Relaxed structures from a DFT study of an adatom of Cl on free-standing monolayer SnSe (puckered)

They can include metastable forms and reference structures, such as a clean host or a free molecule. Learned potentials proposed many of the starting structures, and made any amorphous part.

A slab (ClSe50Sn50, charge -1), relaxed in HSE06:
101
Lattice="20.9809 0 0 0 22.5508 0 0 0 19" pbc="T T F"
Se 2.097 2.578 6.607
Sn 0.082 4.424 6.643
Sn 4.113 4.424 6.642
Sn 8.365 0.015 6.706
Sn 12.588 0.022 6.7
Sn 16.811 0.015 6.705
Sn 8.362 4.516 6.691
Sn 12.588 4.543 6.687
Sn 16.815 4.515 6.69
Sn 0.007 9.022 6.67
Sn 4.188 9.022 6.67
Sn 12.589 9.044 6.676
Sn 8.373 9.051 6.677
Sn 16.804 9.051 6.676
Sn 0.005 13.58 6.69
Sn 4.192 13.58 6.69
Sn 8.39 13.575 6.684
Sn 12.588 13.588 6.683
Sn 16.787 13.575 6.683
Sn 0.001 18.115 6.722
Sn 4.197 18.116 6.723
Sn 8.378 18.107 6.703
Sn 12.588 18.076 6.695
Sn 16.799 18.107 6.704
Sn 0.065 0.118 6.76
Sn 4.13 0.121 6.761
Se 6.29 2.617 6.884
Se 18.885 2.618 6.884
Se 10.49 2.673 6.875
Se 14.687 2.673 6.875
Se 2.097 7.148 6.851
Se 6.298 7.182 6.856
Se 10.483 7.177 6.859
Se 14.694 7.178 6.859
Se 18.879 7.182 6.857
Se 2.098 11.706 6.863
Se 6.287 11.702 6.861
Se 10.491 11.707 6.86
Se 14.686 11.708 6.859
Se 18.89 11.702 6.861
Se 2.098 16.229 6.887
Se 6.286 16.224 6.881
Se 10.484 16.207 6.868
Se 14.693 16.208 6.867
Se 18.892 16.224 6.881
Se 2.098 20.733 6.917
Se 6.289 20.717 6.904
Se 10.498 20.7 6.889
Se 14.68 20.7 6.889
Se 18.887 20.715 6.903
Se 0.008 4.878 9.325
Se 4.186 4.877 9.324
Se 8.381 4.917 9.346
Se 12.589 4.939 9.347
Se 16.796 4.918 9.346
Se 0.004 9.43 9.33
Se 4.192 9.43 9.33
Se 8.392 9.445 9.337
Se 12.589 9.438 9.333
Se 16.785 9.445 9.336
Se 8.385 13.949 9.345
Se 16.793 13.949 9.345
Se 12.589 13.953 9.344
Se 4.219 0.355 9.434
Se 8.404 0.409 9.369
Se 12.589 0.42 9.358
Se 16.773 0.409 9.368
Se 20.958 0.355 9.433
Se 0.003 13.957 9.352
Se 4.194 13.957 9.352
Se 8.403 18.446 9.365
Se 12.589 18.439 9.362
Se 16.774 18.446 9.366
Se 0 18.467 9.386
Se 4.197 18.467 9.386
Sn 10.485 2.289 9.538
Sn 14.691 2.289 9.538
Sn 2.098 6.727 9.521
Sn 6.241 6.755 9.518
Sn 10.473 6.798 9.521
Sn 14.704 6.797 9.521
Sn 18.935 6.755 9.519
Sn 2.098 11.297 9.522
Sn 6.286 11.303 9.521
Sn 10.487 11.315 9.519
Sn 14.69 11.315 9.519
Sn 18.891 11.304 9.521
Sn 2.099 15.836 9.544
Sn 6.292 15.831 9.54
Sn 10.486 15.829 9.528
Sn 14.692 15.83 9.528
Sn 18.886 15.831 9.54
Sn 10.489 20.318 9.55
Sn 14.688 20.319 9.549
Sn 6.276 2.267 9.559
Sn 18.901 2.266 9.559
Sn 6.289 20.346 9.567
Sn 18.889 20.346 9.567
Sn 2.099 20.365 9.59
Sn 2.099 2.143 10.007
Cl 2.1 1.444 12.393

A slab (ClSe50Sn50, charge +1), relaxed in rev-vdW-DF2:
101
Lattice="21.3365 0 0 0 21.9672 0 0 0 19" pbc="T T F"
Sn 0.016 0.095 6.889
Sn 17.052 0.094 6.889
Se 19.203 20.14 6.906
Sn 17.088 17.675 7.01
Sn 21.316 17.675 7.01
Sn 4.279 0.098 7.065
Sn 8.534 0.092 7.116
Sn 12.79 0.098 7.065
Sn 4.266 4.497 7.147
Sn 8.535 4.508 7.147
Sn 12.802 4.496 7.146
Sn 17.083 4.518 7.072
Sn 21.321 4.519 7.072
Sn 0.002 13.275 7.137
Sn 17.066 13.274 7.136
Sn 4.265 17.682 7.119
Sn 12.804 17.682 7.118
Se 2.121 2.549 7.17
Se 14.948 2.548 7.17
Se 6.4 2.571 7.24
Se 10.668 2.57 7.24
Se 19.203 2.588 7.182
Se 19.203 6.962 7.247
Sn 0.005 8.902 7.165
Sn 4.25 8.911 7.186
Sn 12.819 8.911 7.186
Sn 17.063 8.902 7.165
Sn 4.277 13.285 7.214
Sn 8.535 13.318 7.213
Sn 12.791 13.285 7.214
Se 19.203 15.715 7.209
Sn 8.535 17.663 7.159
Se 2.143 20.135 7.18
Se 6.401 20.123 7.244
Se 10.667 20.123 7.244
Se 14.926 20.134 7.18
Se 6.4 6.936 7.306
Se 10.669 6.936 7.306
Se 2.148 6.967 7.278
Se 14.921 6.966 7.279
Sn 8.535 8.884 7.257
Se 2.16 11.335 7.3
Se 6.413 11.349 7.349
Se 10.655 11.349 7.35
Se 14.909 11.335 7.3
Se 19.203 11.339 7.273
Se 2.112 15.748 7.252
Se 6.395 15.729 7.301
Se 10.673 15.729 7.301
Se 14.957 15.748 7.252
Se 17.23 0.19 9.618
Se 21.176 0.191 9.617
Se 17.21 18.079 9.721
Se 21.196 18.08 9.721
Sn 19.202 19.994 9.681
Se 4.242 0.373 9.789
Se 8.534 0.351 9.83
Se 12.826 0.373 9.788
Se 17.075 4.738 9.795
Se 21.33 4.738 9.795
Se -0.001 13.552 9.847
Se 17.07 13.552 9.847
Se 4.23 17.956 9.829
Se 12.838 17.956 9.829
Sn 2.151 2.308 9.862
Sn 14.917 2.307 9.862
Sn 19.202 2.26 9.89
Se 4.195 4.672 9.878
Se 8.534 4.739 9.881
Se 12.873 4.671 9.878
Se 4.271 9.143 9.908
Se 12.797 9.142 9.908
Se 17.074 9.142 9.88
Se 21.331 9.142 9.88
Se 4.229 13.58 9.93
Se 8.534 13.573 9.928
Se 12.839 13.579 9.93
Sn 19.202 15.512 9.943
Se 8.534 17.946 9.873
Sn 2.107 19.932 9.911
Sn 14.961 19.932 9.911
Sn 6.408 2.287 9.952
Sn 10.661 2.287 9.952
Sn 10.688 6.65 10.005
Sn 2.091 6.679 9.99
Sn 6.381 6.65 10.005
Sn 14.977 6.678 9.99
Sn 19.202 6.678 9.961
Se 8.534 9.107 9.975
Sn 2.123 11.082 10.019
Sn 14.946 11.081 10.019
Sn 19.202 11.094 9.992
Sn 2.126 15.496 9.961
Sn 6.4 15.513 10.022
Sn 10.669 15.512 10.022
Sn 14.943 15.496 9.962
Sn 6.388 19.875 9.962
Sn 10.681 19.875 9.962
Sn 6.396 11.066 10.058
Sn 10.673 11.066 10.058
Cl 19.204 20.169 12.111

A slab (ClSe50Sn50, net moment 1 μB), relaxed in rev-vdW-DF2:
101
Lattice="21.3365 0 0 0 21.9672 0 0 0 19" pbc="T T F"
Se 19.203 20.069 6.61
Sn 17.151 21.962 6.818
Sn 21.255 21.962 6.818
Sn 4.243 0.078 6.911
Sn 8.535 0.092 6.925
Sn 12.827 0.078 6.911
Sn 4.252 4.486 6.95
Sn 8.535 4.488 6.94
Sn 12.817 4.486 6.95
Sn 17.073 4.472 6.917
Sn 21.333 4.472 6.917
Sn 4.24 17.659 6.943
Sn 12.829 17.659 6.943
Se 2.138 2.548 6.981
Se 6.398 2.544 7.016
Se 10.672 2.544 7.016
Se 14.932 2.548 6.981
Se 19.203 2.535 6.997
Se 19.203 6.95 7.036
Sn 0 8.896 6.986
Sn 4.269 8.895 6.979
Sn 8.535 8.907 7.027
Sn 12.801 8.896 6.979
Sn 17.07 8.896 6.986
Sn 0.003 13.294 6.982
Sn 4.251 13.306 7.012
Sn 8.535 13.287 6.993
Sn 12.819 13.306 7.012
Sn 17.067 13.294 6.982
Se 2.125 15.723 7.035
Se 14.944 15.723 7.035
Sn 8.535 17.661 6.96
Sn 17.142 17.732 6.95
Sn 21.264 17.732 6.95
Se 2.129 20.091 7.017
Se 6.398 20.119 7.016
Se 10.671 20.119 7.016
Se 14.94 20.091 7.017
Se 2.136 6.95 7.05
Se 6.408 6.946 7.06
Se 10.661 6.946 7.06
Se 14.933 6.95 7.05
Se 2.136 11.336 7.079
Se 6.401 11.338 7.084
Se 10.669 11.339 7.084
Se 14.933 11.336 7.078
Se 19.203 11.338 7.069
Se 6.402 15.72 7.065
Se 10.667 15.72 7.065
Se 19.203 15.719 7.061
Se 4.249 0.345 9.628
Se 8.535 0.347 9.644
Se 12.821 0.345 9.628
Se 17.119 0.279 9.565
Se 21.287 0.279 9.566
Se -0.001 4.729 9.634
Se 17.07 4.729 9.634
Sn 2.086 2.244 9.685
Sn 14.983 2.244 9.685
Sn 19.203 2.238 9.717
Sn 6.39 2.286 9.726
Sn 10.679 2.286 9.726
Se 4.251 4.72 9.669
Se 8.535 4.727 9.66
Se 12.818 4.72 9.669
Sn 19.203 6.663 9.748
Se 4.263 9.133 9.693
Se 8.535 9.135 9.738
Se 12.806 9.134 9.693
Se 17.074 9.137 9.698
Se 21.332 9.137 9.697
Se 0 13.538 9.693
Se 4.258 13.544 9.722
Se 8.535 13.535 9.708
Se 12.812 13.544 9.722
Se 17.07 13.539 9.693
Se 4.259 17.923 9.662
Se 8.535 17.937 9.673
Se 12.81 17.923 9.662
Se 17.085 17.921 9.671
Se 21.321 17.921 9.672
Sn 2.101 19.861 9.743
Sn 6.39 19.871 9.727
Sn 10.679 19.871 9.727
Sn 14.969 19.861 9.743
Sn 2.124 6.671 9.766
Sn 6.392 6.667 9.77
Sn 10.677 6.667 9.77
Sn 14.946 6.671 9.766
Sn 2.131 11.079 9.797
Sn 6.395 11.084 9.8
Sn 10.675 11.084 9.8
Sn 14.938 11.079 9.797
Sn 19.203 11.089 9.787
Sn 2.109 15.512 9.752
Sn 6.394 15.479 9.782
Sn 10.675 15.479 9.782
Sn 14.961 15.512 9.752
Sn 19.203 15.499 9.788
Sn 19.203 19.893 9.917
Cl 19.203 19.843 12.39

A slab (ClSe50Sn50, charge -1), relaxed in rev-vdW-DF2:
101
Lattice="21.3365 0 0 0 21.9672 0 0 0 19" pbc="T T F"
Se 2.134 2.473 6.57
Sn 8.505 0.057 6.83
Sn 12.802 0.069 6.831
Sn 17.099 0.057 6.83
Sn 0.082 4.366 6.765
Sn 4.185 4.365 6.765
Sn 8.51 4.451 6.822
Sn 12.802 4.462 6.821
Sn 17.094 4.451 6.822
Sn 0.002 8.829 6.811
Sn 4.266 8.829 6.811
Sn 8.517 8.852 6.817
Sn 12.802 8.855 6.815
Sn 17.087 8.852 6.817
Sn 0.005 13.26 6.828
Sn 4.263 13.26 6.828
Sn 8.537 13.258 6.822
Sn 12.802 13.278 6.83
Sn 17.067 13.258 6.822
Sn 12.802 17.642 6.828
Sn 0 17.674 6.847
Sn 4.267 17.674 6.847
Sn 8.509 17.681 6.839
Sn 17.095 17.681 6.839
Sn 0.076 0.15 6.853
Sn 4.192 0.15 6.853
Se 6.4 2.503 6.929
Se 10.666 2.532 6.92
Se 14.938 2.532 6.92
Se 19.204 2.503 6.929
Se 2.134 6.897 6.91
Se 6.405 6.923 6.908
Se 10.667 6.921 6.913
Se 14.937 6.921 6.913
Se 19.199 6.923 6.908
Se 2.134 11.323 6.915
Se 6.396 11.321 6.916
Se 10.668 11.328 6.917
Se 14.936 11.328 6.917
Se 19.209 11.321 6.916
Se 2.134 15.723 6.931
Se 6.391 15.724 6.93
Se 10.662 15.714 6.92
Se 14.942 15.714 6.921
Se 19.214 15.724 6.93
Se 6.397 20.101 6.935
Se 10.673 20.101 6.929
Se 14.931 20.101 6.929
Se 19.207 20.101 6.935
Se 2.134 20.113 6.958
Se 8.538 0.329 9.543
Se 12.802 0.34 9.54
Se 17.066 0.329 9.543
Se 0.019 4.679 9.499
Se 4.248 4.679 9.499
Se 8.528 4.724 9.529
Se 12.802 4.732 9.532
Se 17.076 4.724 9.529
Se 0.004 9.109 9.521
Se 4.264 9.109 9.521
Se 8.531 9.118 9.529
Se 12.802 9.119 9.523
Se 17.073 9.118 9.529
Se 0.003 13.517 9.539
Se 4.265 13.517 9.539
Se 8.526 13.513 9.533
Se 12.802 13.518 9.542
Se 17.078 13.513 9.533
Se 8.535 17.908 9.549
Se 12.802 17.901 9.541
Se 17.069 17.908 9.549
Se 4.274 0.312 9.568
Se 21.33 0.312 9.568
Sn 10.66 2.268 9.631
Sn 14.944 2.268 9.631
Sn 2.134 6.601 9.629
Sn 6.358 6.621 9.62
Sn 19.246 6.621 9.62
Sn 10.657 6.66 9.624
Sn 14.947 6.66 9.624
Sn 2.134 11.04 9.624
Sn 6.396 11.045 9.626
Sn 19.208 11.045 9.626
Sn 10.664 11.056 9.624
Sn 14.94 11.056 9.624
Sn 2.134 15.459 9.64
Sn 6.398 15.455 9.639
Sn 10.663 15.459 9.629
Sn 14.941 15.459 9.629
Sn 19.206 15.455 9.64
Se 0.005 17.914 9.558
Se 4.262 17.914 9.558
Sn 10.662 19.838 9.639
Sn 14.943 19.838 9.639
Sn 6.38 19.87 9.65
Sn 19.224 19.87 9.65
Sn 6.371 2.252 9.653
Sn 19.234 2.252 9.653
Sn 2.134 19.871 9.679
Sn 2.134 2.251 9.934
Cl 2.134 1.995 12.43
